Relaxed structures from a DFT study of these cases:
- an O vacancy with added Cl near the interface of orthorhombic Hf0.5Zr0.5O2(100) on amorphous SiO2
- an O vacancy near the interface of orthorhombic Hf0.5Zr0.5O2(100) on amorphous SiO2

They can include metastable forms and reference structures, such as a clean host or a free molecule. Learned potentials proposed many of the starting structures, and made any amorphous part.

A periodic cell (ClHf25O173Si37Zr25, net moment 1 μB), relaxed in r2SCAN:
261
Lattice="11.3069 0 0 0.0483 11.343 0 0 0 25.8547" pbc="T T T"
O 9.681 7.989 0.007
O 11.184 10.267 0.02
O 6.731 1.063 0.141
O 2.87 6.012 0.141
O 4.939 7.657 0.225
O 9.308 1.866 0.262
O 0.341 6.776 0.306
O 7.26 8.836 0.256
O 4.881 4.111 0.382
O 2.438 10.922 0.363
Zr 2.423 1.831 0.948
Zr 9.118 4.109 0.926
Hf 1.096 4.973 0.942
Hf 3.555 9.317 1.078
Zr 11.302 8.603 1.178
Hf 5.913 2.771 1.338
Zr 4.645 5.838 1.272
Zr 6.841 10.695 1.263
Hf 10.468 0.601 1.421
Hf 8.233 7.391 1.395
O 8.805 10.726 1.727
O 4.261 1.582 1.763
O 10.922 3.674 1.809
O 6.596 6.186 1.844
O 1.867 8.43 1.875
O 0.944 1.076 2.448
O 7.696 3.306 2.407
O 2.032 3.399 2.433
O 5.336 10.068 2.4
O 3.21 5.569 2.636
O 8.901 5.595 2.57
O 9.926 7.912 2.551
O 6.493 1.012 2.724
O 4.167 7.904 2.659
O 11.046 10.224 2.671
O 0.708 6.104 2.919
O 5.298 4.014 2.988
O 7.499 8.651 2.966
O 3.023 10.705 2.992
O 9.794 1.609 3.093
Zr 4.614 0.495 3.608
Zr 0.272 2.842 3.604
Zr 7.069 5.1 3.634
Zr 2.432 7.31 3.614
Zr 9.281 9.68 3.713
Hf 7.96 1.8 4
Hf 3.439 4.067 4.001
Hf 10.312 6.288 4.002
Hf 5.663 8.57 3.955
Hf 1.27 10.871 3.964
O 3.501 1.974 4.431
O 10.341 4.225 4.505
O 5.84 6.51 4.462
O 1.259 8.785 4.484
O 8.1 11.087 4.505
O 0.518 1.267 5.017
O 7.31 3.54 5.046
O 5.079 10.319 5.014
O 2.769 5.794 5.102
O 9.583 8.075 5.05
O 1.686 3.541 5.215
O 8.48 5.813 5.216
O 10.725 10.369 5.25
O 6.183 1.279 5.301
O 3.963 8.057 5.262
O 9.174 1.998 5.744
O 4.702 4.232 5.699
O 0.204 6.509 5.691
O 6.978 8.79 5.667
O 2.5 11.068 5.683
Zr 2.33 1.785 6.265
Zr 9.126 4.068 6.291
Zr 4.601 6.32 6.283
Zr 0.089 8.617 6.255
Zr 6.862 10.879 6.274
Hf 10.378 0.616 6.592
Hf 5.885 2.858 6.636
Hf 1.38 5.122 6.641
Hf 8.125 7.405 6.59
Hf 3.669 9.662 6.599
O 6.454 6.214 7.128
O 1.943 8.545 7.109
O 8.696 10.81 7.148
O 4.163 1.726 7.159
O 10.96 3.964 7.17
O 0.841 1.109 7.581
O 9.895 7.953 7.641
O 5.425 10.203 7.635
O 7.64 3.421 7.717
O 3.162 5.629 7.657
O 8.835 5.658 7.848
O 11.066 10.2 7.796
O 6.565 1.138 7.945
O 2.007 3.367 7.902
O 4.28 7.959 7.874
O 0.76 6.3 8.301
O 7.512 8.537 8.335
O 3.076 10.803 8.334
O 9.779 1.743 8.41
O 5.284 3.924 8.399
Zr 4.788 0.59 8.93
Zr 0.197 2.837 8.923
Zr 7.009 5.173 8.944
Zr 2.497 7.437 8.86
Zr 9.233 9.734 8.854
Hf 1.238 10.834 9.128
Hf 10.219 6.456 9.186
Hf 3.495 3.975 9.274
Hf 5.712 8.623 9.308
Hf 7.929 1.965 9.367
O 5.676 6.548 9.726
O 1.249 8.803 9.661
O 3.579 1.919 9.915
O 10.682 4.462 9.974
O 8.308 11.259 9.994
O 0.66 1.203 10.118
O 2.726 5.757 10.16
O 9.55 8.175 10.246
O 5.122 10.394 10.23
O 10.719 10.397 10.301
O 8.45 5.956 10.404
O 7.154 3.691 10.496
O 6.184 1.393 10.619
O 1.703 3.431 10.554
O 3.838 8.129 10.602
O 0.076 6.673 10.96
O 6.959 8.897 10.978
O 9.183 2.195 11.117
O 4.552 4.238 11.087
O 2.36 10.864 11.105
Zr 0.077 8.712 11.428
Zr 2.252 1.551 11.482
Zr 9.061 4.215 11.498
Hf 1.158 5.134 11.459
Zr 4.388 6.316 11.481
Hf 9.792 0.325 11.605
Zr 6.631 10.915 11.69
Hf 8.197 7.503 11.863
Hf 5.951 3.035 12.131
O 6.319 6.276 12.18
Hf 3.316 9.477 12.302
O 1.709 8.389 12.4
O 10.952 4.272 12.642
O 8.336 11.051 12.623
O 2.54 6.011 12.756
O 9.875 8.058 12.919
O 10.778 10.245 12.859
O 3.49 1.167 12.999
Cl 0.268 1.369 13.003
O 8.717 5.8 13.002
O 5.07 10.415 13.114
O 6.075 1.25 13.156
O 7.511 3.729 13.306
O 4.54 7.589 13.267
O 1.938 3.585 13.424
O 7.207 8.22 13.538
O 4.657 3.526 13.597
Si 6.064 7.124 13.61
Si 4.754 0.549 13.816
Si 0.445 4.073 14.035
Si 10.229 9.228 14.006
Si 7.841 5.1 14.187
O 2.684 9.983 14.174
Si 3.309 3.683 14.405
Si 2.27 6.208 14.401
O 0.753 5.574 14.583
O 6.501 5.94 14.668
O 0.238 8.843 14.837
O 11.093 3.058 15.039
O 3.278 5.15 15.092
O 9.09 9.56 15.101
O 2.427 7.576 15.191
Si 1.811 9.08 15.169
O 4.696 0.737 15.438
O 2.913 2.577 15.528
O 8.787 5.018 15.506
O 0.352 0.469 15.957
Si 11.107 1.96 16.222
Si 4.101 1.923 16.406
O 9.551 7.401 16.515
O 9.544 1.765 16.584
O 5.128 3.181 16.592
Si 9.172 8.983 16.628
O 1.72 9.703 16.683
Si 9.427 5.811 16.785
Si 0.476 10.646 17.114
O 10.813 5.075 17.195
O 10.376 9.829 17.333
O 0.605 2.704 17.411
O 7.532 3.143 17.446
O 7.752 9.155 17.437
Si 6.055 3.61 17.843
O 3.633 1.484 17.9
Si 8.754 2.228 17.907
O 8.586 5.61 18.128
Si 11.121 3.854 18.23
O 6.06 5.183 18.254
O 0.685 0.115 18.495
O 8.204 0.911 18.644
O 9.778 3.119 18.808
Si 7.06 8.938 18.913
O 5.567 2.734 19.11
Si 7.324 5.846 19.068
O 5.446 9.071 19.187
Si 4.223 1.877 19.378
O 0.739 4.339 19.425
O 7.317 7.418 19.36
O 1.333 6.927 19.707
O 7.763 9.993 19.913
Si 8.461 0.073 19.995
O 0.618 9.411 19.964
Si 0.306 10.979 19.977
O 4.635 0.529 20.14
O 10.061 11.189 20.251
O 3.293 2.705 20.434
Si 1.214 5.479 20.424
O 7.504 5.092 20.479
O 3.1 8.771 20.479
Si 1.56 8.282 20.569
Si 4.708 8.816 20.631
O 2.675 5.16 21.002
O 1.036 0.449 21.118
O 7.934 0.966 21.207
O 5.113 4.379 21.239
O 5.212 7.456 21.359
Si 3.598 3.943 21.474
Si 4.687 0.174 21.725
Si 6.609 4.644 21.745
O 0.189 5.579 21.674
O 5.126 9.96 21.707
O 1.006 8.027 22.079
O 7.246 3.292 22.332
O 3.272 0.387 22.413
Si 7.23 1.691 22.428
O 5.728 1.111 22.532
Si 1.703 0.657 22.559
Si 0.435 6.693 22.828
O 6.514 5.798 22.878
Si 5.473 7.042 22.906
O 1.421 2.144 23.139
O 3.407 3.691 23.067
O 4.093 6.7 23.655
O 10.383 6.803 23.683
O 1.205 10.932 23.66
O 8.088 1.365 23.768
O 1.611 6.28 23.837
O 6.173 8.249 23.751
Si 2.524 2.852 24.138
Si 2.828 6.973 24.663
O 3.318 1.727 24.965
O 2.66 8.499 25.167
Si 1.133 11.101 25.249
Si 7.931 1.891 25.264
Si 10.188 6.445 25.267
Si 5.876 8.688 25.258
O 1.877 3.582 25.488
O 10.69 4.797 25.506
O 7.445 3.397 25.616
O 5.208 10.114 25.639
O 0.59 1.228 25.774
O 8.641 5.894 25.808

A periodic cell (ClHf25O173Si37Zr25, charge -1), relaxed in r2SCAN:
261
Lattice="11.3069 0 0 0.0483 11.343 0 0 0 25.8547" pbc="T T T"
O 9.685 7.979 0.005
O 11.188 10.25 0.011
O 6.73 1.054 0.129
O 2.875 6.001 0.13
O 4.941 7.644 0.221
O 7.262 8.829 0.248
O 9.309 1.857 0.252
O 0.35 6.773 0.295
O 4.886 4.109 0.363
O 2.44 10.914 0.358
Zr 9.117 4.105 0.922
Zr 2.415 1.823 0.952
Hf 1.101 4.973 0.956
Hf 3.558 9.314 1.09
Zr 11.304 8.593 1.183
Hf 5.907 2.766 1.329
Zr 4.644 5.825 1.276
Zr 6.84 10.689 1.264
Hf 10.465 0.59 1.418
Hf 8.232 7.382 1.391
O 8.804 10.718 1.714
O 4.256 1.579 1.754
O 10.921 3.666 1.8
O 6.596 6.178 1.829
O 1.87 8.42 1.866
O 0.943 1.064 2.437
O 7.689 3.298 2.389
O 2.025 3.387 2.428
O 5.333 10.057 2.394
O 9.922 7.903 2.548
O 3.187 5.557 2.621
O 8.9 5.587 2.554
O 6.486 1.005 2.709
O 4.165 7.889 2.657
O 11.042 10.216 2.663
O 0.697 6.096 2.906
O 5.284 4.019 2.965
O 7.496 8.642 2.956
O 3.023 10.694 2.978
O 9.79 1.603 3.078
Zr 4.612 0.494 3.612
Zr 0.263 2.833 3.604
Zr 7.067 5.095 3.629
Zr 2.434 7.298 3.623
Zr 9.28 9.668 3.717
Hf 7.955 1.793 3.995
Hf 3.429 4.062 4.002
Hf 10.306 6.279 4.004
Hf 5.662 8.56 3.959
Hf 1.272 10.859 3.963
O 3.498 1.972 4.423
O 5.831 6.498 4.447
O 10.329 4.215 4.493
O 1.26 8.772 4.471
O 8.096 11.079 4.487
O 0.514 1.256 5.001
O 7.299 3.531 5.019
O 9.579 8.065 5.047
O 5.073 10.312 5.005
O 2.76 5.785 5.097
O 1.674 3.534 5.207
O 8.467 5.811 5.194
O 10.733 10.346 5.234
O 6.171 1.27 5.276
O 3.965 8.046 5.26
O 9.167 1.987 5.728
O 4.694 4.231 5.685
O 0.197 6.491 5.68
O 6.968 8.776 5.657
O 2.499 11.062 5.67
Zr 2.306 1.785 6.281
Zr 9.103 4.069 6.283
Zr 4.609 6.312 6.295
Zr 0.09 8.599 6.26
Zr 6.853 10.877 6.275
Hf 10.369 0.592 6.576
Hf 5.853 2.841 6.626
Hf 8.121 7.401 6.6
Hf 3.666 9.66 6.601
Hf 1.377 5.103 6.658
O 4.146 1.71 7.149
O 6.461 6.205 7.124
O 1.947 8.538 7.093
O 8.693 10.76 7.11
O 10.932 3.943 7.166
O 0.829 1.094 7.566
O 3.161 5.62 7.646
O 9.894 7.961 7.64
O 5.425 10.193 7.625
O 7.598 3.404 7.656
O 8.864 5.667 7.81
O 11.072 10.185 7.784
O 6.568 1.127 7.919
O 1.968 3.368 7.905
O 4.279 7.951 7.874
O 0.758 6.323 8.273
O 7.514 8.533 8.334
O 3.079 10.798 8.322
O 9.757 1.601 8.377
O 5.27 3.89 8.402
Zr 4.809 0.579 8.927
Zr 0.042 2.832 8.937
Zr 7.067 5.104 8.946
Zr 2.496 7.433 8.861
Zr 9.231 9.755 8.853
Hf 1.238 10.851 9.113
Hf 10.228 6.487 9.185
Hf 3.471 3.948 9.271
Hf 5.723 8.584 9.317
Hf 7.956 2.012 9.363
O 1.263 8.817 9.648
O 5.689 6.529 9.732
O 3.577 1.895 9.897
O 10.812 4.553 10.035
O 8.304 11.248 10.016
O 0.663 1.214 10.101
O 2.724 5.75 10.145
O 9.553 8.197 10.247
O 5.121 10.375 10.223
O 10.729 10.412 10.292
O 8.468 5.974 10.37
O 6.181 1.389 10.612
O 1.724 3.422 10.581
O 7.104 3.701 10.57
O 3.834 8.116 10.602
O 0.112 6.727 10.943
O 6.958 8.885 10.986
O 9.233 2.18 11.112
O 4.52 4.216 11.106
O 2.355 10.858 11.098
Zr 9.07 4.193 11.393
Hf 1.145 5.134 11.438
Zr 0.098 8.732 11.417
Zr 2.247 1.558 11.464
Zr 4.401 6.292 11.469
Hf 9.779 0.307 11.612
Zr 6.637 10.917 11.672
Hf 8.21 7.494 11.86
Hf 5.929 3.024 12.156
O 6.329 6.262 12.176
Hf 3.326 9.472 12.276
O 1.712 8.405 12.418
O 10.944 4.276 12.633
O 8.327 11.039 12.639
O 2.54 6.015 12.757
O 9.891 8.046 12.92
O 10.777 10.244 12.861
O 3.499 1.181 12.985
Cl 0.269 1.366 12.999
O 8.719 5.774 12.961
O 5.065 10.408 13.101
O 6.08 1.233 13.165
O 7.508 3.701 13.317
O 4.553 7.574 13.264
O 1.929 3.587 13.442
O 7.223 8.2 13.541
O 4.653 3.534 13.636
Si 6.075 7.108 13.603
Si 4.747 0.537 13.805
Si 0.433 4.085 14.022
Si 10.235 9.22 13.999
Si 7.854 5.082 14.155
O 2.702 9.993 14.17
Si 3.293 3.689 14.42
Si 2.263 6.213 14.391
O 0.74 5.586 14.578
O 6.52 5.924 14.661
O 0.242 8.86 14.845
O 11.084 3.071 15.037
O 3.252 5.153 15.113
O 9.094 9.555 15.097
O 2.425 7.58 15.187
Si 1.823 9.088 15.153
O 4.685 0.725 15.432
O 2.901 2.575 15.542
O 8.81 5.023 15.479
O 0.355 0.474 15.951
Si 11.108 1.966 16.208
Si 4.096 1.912 16.397
O 9.562 7.402 16.522
O 9.547 1.76 16.581
O 5.126 3.166 16.59
Si 9.182 8.983 16.621
O 1.732 9.711 16.675
Si 9.431 5.809 16.764
Si 0.484 10.648 17.102
O 10.814 5.078 17.199
O 10.382 9.834 17.33
O 0.602 2.702 17.407
O 7.532 3.136 17.443
O 7.76 9.156 17.433
Si 6.052 3.601 17.834
O 3.637 1.472 17.898
Si 8.756 2.224 17.901
O 8.576 5.601 18.101
Si 11.119 3.852 18.224
O 6.053 5.175 18.246
O 0.692 0.114 18.488
O 8.207 0.907 18.641
O 9.777 3.118 18.804
Si 7.066 8.932 18.904
Si 7.323 5.839 19.048
O 5.57 2.729 19.109
O 5.452 9.066 19.184
O 7.319 7.41 19.346
Si 4.227 1.87 19.372
O 0.737 4.333 19.424
O 1.339 6.921 19.703
O 7.768 9.985 19.91
Si 8.466 0.066 19.989
O 0.628 9.408 19.956
Si 0.313 10.976 19.968
O 4.643 0.523 20.135
O 10.066 11.178 20.242
O 3.298 2.696 20.433
Si 1.216 5.473 20.42
O 7.503 5.087 20.463
O 3.107 8.762 20.476
Si 1.566 8.277 20.565
Si 4.715 8.811 20.629
O 2.677 5.15 20.994
O 1.035 0.446 21.114
O 7.939 0.953 21.205
O 5.113 4.375 21.238
O 5.222 7.452 21.354
Si 3.599 3.934 21.473
Si 4.69 0.17 21.72
Si 6.613 4.639 21.733
O 0.193 5.577 21.67
O 5.131 9.957 21.703
O 1.004 8.025 22.071
O 7.252 3.286 22.312
O 3.272 0.381 22.402
Si 7.235 1.685 22.422
O 5.73 1.108 22.525
Si 1.703 0.653 22.557
Si 0.44 6.69 22.827
O 6.525 5.794 22.866
Si 5.48 7.035 22.904
O 1.421 2.141 23.132
O 3.405 3.684 23.065
O 4.098 6.688 23.645
O 10.388 6.799 23.679
O 6.175 8.242 23.749
O 1.208 10.925 23.654
O 8.091 1.361 23.76
O 1.622 6.278 23.824
Si 2.521 2.846 24.142
Si 2.836 6.969 24.661
O 3.314 1.715 24.958
O 2.671 8.495 25.156
Si 1.135 11.089 25.247
Si 7.932 1.884 25.26
Si 10.193 6.439 25.266
Si 5.875 8.678 25.26
O 1.876 3.575 25.488
O 10.694 4.794 25.504
O 7.446 3.391 25.601
O 5.207 10.106 25.635
O 0.587 1.215 25.763
O 8.642 5.888 25.795

A periodic cell (ClHf25O173Si37Zr25, charge +3), relaxed in r2SCAN:
261
Lattice="11.3069 0 0 0.0483 11.343 0 0 0 25.8547" pbc="T T T"
O 9.701 7.979 0.003
O 11.197 10.273 0.036
O 6.736 1.073 0.141
O 2.865 6.006 0.099
O 4.936 7.673 0.235
O 9.308 1.883 0.272
O 0.353 6.78 0.312
O 7.268 8.841 0.254
O 2.469 10.947 0.329
O 4.881 4.141 0.378
Zr 9.112 4.102 0.94
Zr 2.401 1.838 0.984
Hf 1.099 4.988 1.002
Hf 3.599 9.369 1.133
Zr 11.316 8.612 1.188
Hf 5.912 2.778 1.326
Zr 4.654 5.864 1.278
Zr 6.849 10.708 1.251
Hf 10.463 0.607 1.419
Hf 8.232 7.393 1.395
O 8.807 10.732 1.728
O 4.252 1.595 1.767
O 10.925 3.68 1.823
O 6.602 6.191 1.842
O 1.89 8.448 1.86
O 7.685 3.313 2.412
O 5.339 10.077 2.4
O 0.941 1.076 2.456
O 2.025 3.391 2.451
O 9.924 7.918 2.546
O 3.164 5.571 2.593
O 8.899 5.6 2.576
O 6.487 1.025 2.724
O 4.176 7.899 2.67
O 11.048 10.227 2.676
O 0.697 6.122 2.92
O 5.285 4.042 2.977
O 7.501 8.65 2.97
O 3.024 10.703 2.971
O 9.793 1.612 3.099
Zr 4.625 0.51 3.616
Zr 0.256 2.841 3.624
Zr 7.068 5.104 3.636
Zr 2.436 7.314 3.621
Zr 9.279 9.687 3.709
Hf 7.959 1.803 4.003
Hf 3.437 4.071 3.99
Hf 10.302 6.298 4.008
Hf 5.672 8.575 3.961
Hf 1.267 10.875 3.968
O 3.501 1.98 4.437
O 10.338 4.234 4.51
O 5.835 6.517 4.462
O 1.261 8.788 4.477
O 8.095 11.091 4.509
O 0.519 1.268 5.032
O 7.307 3.543 5.048
O 5.075 10.325 5.016
O 2.774 5.796 5.09
O 9.582 8.083 5.052
O 1.685 3.545 5.223
O 8.477 5.819 5.22
O 6.179 1.282 5.308
O 3.955 8.065 5.262
O 10.728 10.374 5.253
O 9.177 2.001 5.75
O 4.701 4.236 5.697
O 0.204 6.514 5.701
O 6.975 8.798 5.674
O 2.499 11.072 5.685
Zr 2.325 1.792 6.273
Zr 9.122 4.069 6.288
Zr 4.595 6.327 6.268
Zr 0.088 8.621 6.254
Zr 6.864 10.878 6.273
Hf 10.38 0.616 6.596
Hf 5.884 2.867 6.631
Hf 1.376 5.12 6.64
Hf 8.132 7.414 6.583
Hf 3.664 9.667 6.598
O 6.445 6.226 7.117
O 1.942 8.532 7.112
O 4.16 1.742 7.17
O 10.957 3.969 7.167
O 8.697 10.815 7.162
O 0.835 1.12 7.609
O 9.905 7.947 7.642
O 5.417 10.216 7.644
O 7.648 3.421 7.721
O 3.162 5.635 7.666
O 11.073 10.202 7.806
O 2.006 3.374 7.913
O 8.801 5.674 7.852
O 4.288 7.966 7.875
O 6.554 1.138 7.959
O 0.766 6.261 8.341
O 7.522 8.549 8.336
O 3.066 10.811 8.345
O 9.771 1.739 8.427
O 5.29 3.947 8.403
Zr 4.759 0.613 8.932
Zr 0.186 2.851 8.93
Zr 6.969 5.215 8.915
Zr 2.508 7.44 8.855
Zr 9.248 9.721 8.85
Hf 10.217 6.417 9.173
Hf 1.23 10.852 9.154
Hf 7.921 1.936 9.333
Hf 3.486 4.008 9.269
Hf 5.712 8.677 9.287
O 5.702 6.59 9.717
O 1.252 8.794 9.668
O 3.561 1.958 9.933
O 10.416 4.366 9.882
O 8.321 11.275 9.995
O 0.635 1.225 10.167
O 2.76 5.789 10.201
O 9.583 8.142 10.241
O 5.138 10.431 10.241
O 10.721 10.377 10.316
O 7.322 3.7 10.423
O 8.445 5.943 10.419
O 6.193 1.439 10.618
O 1.662 3.507 10.568
O 3.871 8.161 10.593
O 0.061 6.571 11.002
O 6.985 8.927 10.967
O 9.181 2.22 11.146
O 4.635 4.274 11.053
O 2.363 10.886 11.112
Zr 0.098 8.667 11.417
Zr 2.251 1.584 11.502
Zr 9.093 4.27 11.536
Zr 4.462 6.364 11.472
Hf 9.806 0.356 11.583
Hf 1.298 5.19 11.594
Zr 6.651 10.95 11.696
Hf 8.202 7.529 11.832
Hf 5.97 3.051 12.11
O 6.385 6.317 12.185
Hf 3.349 9.496 12.292
O 1.75 8.342 12.367
O 10.97 4.155 12.574
O 8.367 11.07 12.618
O 2.722 6.006 12.803
O 10.771 10.214 12.845
O 9.88 8.074 12.918
O 3.51 1.17 12.99
O 8.799 5.8 13.013
Cl 0.321 1.208 13.106
O 5.093 10.435 13.107
O 6.091 1.28 13.15
O 4.605 7.656 13.244
O 7.538 3.782 13.256
O 1.961 3.558 13.373
O 7.268 8.258 13.531
O 4.669 3.54 13.568
Si 6.111 7.175 13.617
Si 4.777 0.564 13.823
Si 0.45 4.023 13.988
Si 10.24 9.214 14.04
Si 7.87 5.127 14.199
O 2.679 9.946 14.151
Si 3.327 3.638 14.405
O 0.769 5.581 14.378
Si 2.32 6.185 14.426
O 6.538 5.981 14.661
O 0.272 8.812 14.811
O 11.125 3.031 15.014
O 3.231 5.077 15.148
O 9.114 9.573 15.121
O 2.453 7.55 15.212
Si 1.834 9.055 15.189
O 4.722 0.722 15.439
O 2.921 2.51 15.489
O 8.803 5.012 15.508
O 0.358 0.453 15.963
Si 11.111 1.944 16.228
Si 4.106 1.9 16.416
O 9.557 7.402 16.494
O 9.545 1.775 16.56
O 5.111 3.177 16.581
Si 9.185 8.984 16.655
O 1.74 9.696 16.682
Si 9.44 5.817 16.794
Si 0.496 10.641 17.133
O 10.836 5.079 17.16
O 10.408 9.81 17.344
O 0.619 2.708 17.39
O 7.521 3.131 17.428
O 7.767 9.163 17.445
Si 6.048 3.608 17.834
O 3.628 1.47 17.904
Si 8.754 2.23 17.892
O 8.603 5.614 18.133
Si 11.131 3.859 18.209
O 6.07 5.184 18.228
O 0.713 0.122 18.499
O 8.227 0.907 18.632
O 9.784 3.132 18.776
Si 7.076 8.951 18.927
O 5.551 2.743 19.104
Si 7.324 5.849 19.057
O 5.465 9.116 19.196
O 7.308 7.42 19.348
Si 4.21 1.887 19.385
O 0.758 4.345 19.395
O 1.323 6.947 19.675
O 7.809 9.992 19.921
Si 8.483 0.086 19.995
O 0.608 9.423 19.967
Si 0.322 10.996 19.983
O 4.616 0.551 20.171
O 10.088 11.243 20.268
O 3.273 2.727 20.428
Si 1.218 5.497 20.386
O 7.497 5.091 20.468
Si 1.565 8.292 20.546
O 3.103 8.783 20.459
Si 4.709 8.845 20.623
O 2.681 5.2 20.975
O 1.09 0.447 21.115
O 7.933 0.983 21.195
O 5.11 4.379 21.259
O 5.221 7.479 21.343
Si 3.585 3.971 21.451
O 0.185 5.581 21.636
Si 6.614 4.647 21.74
O 5.103 9.973 21.728
Si 4.696 0.193 21.751
O 1.022 8.026 22.065
O 7.255 3.305 22.343
Si 7.246 1.704 22.423
O 3.299 0.437 22.485
Si 1.717 0.65 22.566
O 5.75 1.114 22.557
Si 0.429 6.691 22.785
O 6.523 5.812 22.87
Si 5.495 7.06 22.878
O 3.349 3.739 23.052
O 1.405 2.119 23.19
O 4.1 6.726 23.629
O 10.388 6.795 23.666
O 1.213 10.913 23.66
O 8.112 1.38 23.766
O 1.6 6.269 23.807
O 6.178 8.258 23.751
Si 2.502 2.888 24.125
Si 2.824 6.954 24.605
O 3.371 1.825 24.994
Si 10.201 6.44 25.238
O 2.637 8.458 25.199
Si 1.135 11.105 25.241
Si 7.937 1.903 25.254
Si 5.879 8.691 25.253
O 1.854 3.594 25.501
O 10.709 4.802 25.527
O 7.442 3.405 25.629
O 5.206 10.117 25.65
O 0.602 1.233 25.779
O 8.664 5.89 25.809
